Relaxed structures from a DFT study of these cases:
- Ir (Fm-3m)
- pseudomorphic Ir on Pd(100)

They can include metastable forms and reference structures, such as a clean host or a free molecule. Learned potentials proposed many of the starting structures, and made any amorphous part.

Whole layers (IrPd9, net moment 3.1 μB), relaxed in r2SCAN+rVV10 with the first 2 atoms held:
10
Lattice="2.7509 0 0 0 2.7509 0 0 0 37.6" pbc="T T F"
Pd 0 0 2
Pd 1.375 1.375 3.945
Pd 0 0 5.886
Pd 1.375 1.375 7.839
Pd 0 0 9.79
Pd 1.375 1.375 11.738
Pd 0 0 13.685
Pd 1.375 1.375 15.648
Pd 0 0 17.619
Ir 1.375 1.375 19.443

Whole layers (IrPd9), relaxed in PBEsol with the first 2 atoms held:
10
Lattice="2.7403 0 0 0 2.7403 0 0 0 37.4549" pbc="T T F"
Pd 0 0 1.992
Pd 1.37 1.37 3.93
Pd 0 0 5.861
Pd 1.37 1.37 7.795
Pd 0 0 9.73
Pd 1.37 1.37 11.668
Pd 0 0 13.61
Pd 1.37 1.37 15.562
Pd 0 0 17.524
Ir 1.37 1.37 19.345

Whole layers (IrPd9), relaxed in rev-vdW-DF2 with the first 2 atoms held:
10
Lattice="2.769 0 0 0 2.769 0 0 0 37.8474" pbc="T T F"
Pd 0 0 2.013
Pd 1.385 1.385 3.971
Pd 0 0 5.922
Pd 1.385 1.385 7.877
Pd 0 0 9.832
Pd 1.385 1.385 11.791
Pd 0 0 13.753
Pd 1.385 1.385 15.727
Pd 0 0 17.705
Ir 1.385 1.385 19.543

Whole layers (IrPd9, net moment 1.9 μB), relaxed in RPBE with the first 2 atoms held:
10
Lattice="2.8144 0 0 0 2.8144 0 0 0 38.4671" pbc="T T F"
Pd 0 0 2.046
Pd 1.407 1.407 4.036
Pd 0 0 6.019
Pd 1.407 1.407 8.011
Pd 0 0 10.001
Pd 1.407 1.407 11.993
Pd 0 0 13.987
Pd 1.407 1.407 15.994
Pd 0 0 18.01
Ir 1.407 1.407 19.845

Whole layers (Ir2Pd9, net moment 3.4 μB), relaxed in r2SCAN+rVV10 with the first 2 atoms held:
11
Lattice="2.7509 0 0 0 2.7509 0 0 0 37.6" pbc="T T F"
Pd 0 0 2
Pd 1.375 1.375 3.945
Pd 0 0 5.885
Pd 1.375 1.375 7.839
Pd 0 0 9.791
Pd 1.375 1.375 11.739
Pd 2.751 2.751 13.681
Pd 1.375 1.375 15.639
Pd 2.75 2.75 17.614
Ir 1.375 1.375 19.562
Ir 2.75 2.75 21.295

Whole layers (Ir2Pd9), relaxed in PBEsol with the first 2 atoms held:
11
Lattice="2.7403 0 0 0 2.7403 0 0 0 37.4549" pbc="T T F"
Pd 0 0 1.992
Pd 1.37 1.37 3.93
Pd 0 0 5.861
Pd 1.37 1.37 7.797
Pd 0 0 9.731
Pd 1.37 1.37 11.667
Pd 0 0 13.604
Pd 1.37 1.37 15.554
Pd 0 0 17.52
Ir 1.37 1.37 19.46
Ir 0 0 21.2

Whole layers (Ir2Pd9), relaxed in rev-vdW-DF2 with the first 2 atoms held:
11
Lattice="2.769 0 0 0 2.769 0 0 0 37.8474" pbc="T T F"
Pd 0 0 2.013
Pd 1.385 1.385 3.971
Pd 0 0 5.923
Pd 1.385 1.385 7.879
Pd 0 0 9.835
Pd 1.385 1.385 11.791
Pd 0 0 13.748
Pd 1.384 1.384 15.719
Pd 0 0 17.703
Ir 1.385 1.385 19.657
Ir 0 0 21.406

Whole layers (Ir2Pd9, net moment 1.8 μB), relaxed in RPBE with the first 2 atoms held:
11
Lattice="2.8144 0 0 0 2.8144 0 0 0 38.4671" pbc="T T F"
Pd 0 0 2.046
Pd 1.407 1.407 4.036
Pd 0 0 6.019
Pd 1.407 1.407 8.011
Pd 0 0 10.002
Pd 1.407 1.407 11.992
Pd 0 0 13.981
Pd 1.407 1.407 15.985
Pd 0 0 18.004
Ir 1.407 1.407 19.974
Ir 0 0 21.706

Whole layers (Ir3Pd9, net moment 3 μB), relaxed in r2SCAN+rVV10 with the first 2 atoms held:
12
Lattice="2.7509 0 0 0 2.7509 0 0 0 37.6" pbc="T T F"
Pd 0 0 2
Pd 1.375 1.375 3.945
Pd 0 0 5.885
Pd 1.375 1.375 7.838
Pd 0 0 9.791
Pd 1.375 1.375 11.738
Pd 0 0 13.683
Pd 1.376 1.376 15.639
Pd 0.001 0.001 17.605
Ir 1.377 1.377 19.53
Ir 0.001 0.001 21.386
Ir 1.377 1.377 23.18

Whole layers (Ir3Pd9), relaxed in PBEsol with the first 2 atoms held:
12
Lattice="2.7403 0 0 0 2.7403 0 0 0 37.4549" pbc="T T F"
Pd 0 0 1.992
Pd 1.37 1.37 3.93
Pd 0 0 5.862
Pd 1.37 1.37 7.798
Pd 0 0 9.734
Pd 1.37 1.37 11.67
Pd 0 0 13.61
Pd 1.37 1.37 15.556
Pd 0 0 17.516
Ir 1.37 1.37 19.437
Ir 0 0 21.297
Ir 1.37 1.37 23.095

Whole layers (Ir3Pd9), relaxed in rev-vdW-DF2 with the first 2 atoms held:
12
Lattice="2.769 0 0 0 2.769 0 0 0 37.8474" pbc="T T F"
Pd 0 0 2.013
Pd 1.385 1.385 3.971
Pd 0 0 5.923
Pd 1.385 1.385 7.879
Pd 0 0 9.836
Pd 1.385 1.385 11.792
Pd 0 0 13.752
Pd 1.385 1.385 15.719
Pd 0 0 17.696
Ir 1.385 1.385 19.633
Ir 0 0 21.501
Ir 1.385 1.385 23.308

Whole layers (Ir3Pd9, net moment 1.8 μB), relaxed in RPBE with the first 2 atoms held:
12
Lattice="2.8144 0 0 0 2.8144 0 0 0 38.4671" pbc="T T F"
Pd 0 0 2.046
Pd 1.407 1.407 4.036
Pd 0 0 6.018
Pd 1.407 1.407 8.009
Pd 0 0 10
Pd 1.407 1.407 11.99
Pd 0 0 13.98
Pd 1.407 1.407 15.979
Pd 0 0 17.991
Ir 1.407 1.407 19.94
Ir 0 0 21.806
Ir 1.408 1.408 23.604

Whole layers (IrPd9, net moment 3.5 μB), relaxed in r2SCAN+rVV10 with the first 2 atoms held:
10
Lattice="2.7509 0 0 0 2.7509 0 0 0 37.6" pbc="T T F"
Pd 0 0 2
Pd 1.375 1.375 3.945
Pd 0 0 5.888
Pd 1.375 1.375 7.841
Pd 0 0 9.788
Pd 1.375 1.375 11.738
Pd 0 0 13.7
Pd 1.375 1.375 15.664
Ir 0 0 17.541
Pd 1.375 1.375 19.392

Whole layers (IrPd9), relaxed in PBEsol with the first 2 atoms held:
10
Lattice="2.7403 0 0 0 2.7403 0 0 0 37.4549" pbc="T T F"
Pd 0 0 1.992
Pd 1.37 1.37 3.93
Pd 0 0 5.859
Pd 1.37 1.37 7.792
Pd 0 0 9.728
Pd 1.37 1.37 11.672
Pd 0 0 13.624
Pd 1.37 1.37 15.572
Ir 0 0 17.445
Pd 1.37 1.37 19.281

Whole layers (IrPd9), relaxed in rev-vdW-DF2 with the first 2 atoms held:
10
Lattice="2.769 0 0 0 2.769 0 0 0 37.8474" pbc="T T F"
Pd 0 0 2.013
Pd 1.385 1.385 3.971
Pd 0 0 5.921
Pd 1.385 1.385 7.875
Pd 0 0 9.831
Pd 1.385 1.385 11.796
Pd 0 0 13.768
Pd 1.385 1.385 15.735
Ir 0 0 17.621
Pd 1.385 1.385 19.477

Whole layers (IrPd9, net moment 1.5 μB), relaxed in RPBE with the first 2 atoms held:
10
Lattice="2.8144 0 0 0 2.8144 0 0 0 38.4671" pbc="T T F"
Pd 0 0 2.046
Pd 1.407 1.407 4.036
Pd 0 0 6.018
Pd 1.407 1.407 8.008
Pd 0 0 9.998
Pd 1.407 1.407 11.997
Pd 0 0 14.002
Pd 1.407 1.407 16.003
Ir 0 0 17.893
Pd 1.407 1.407 19.752
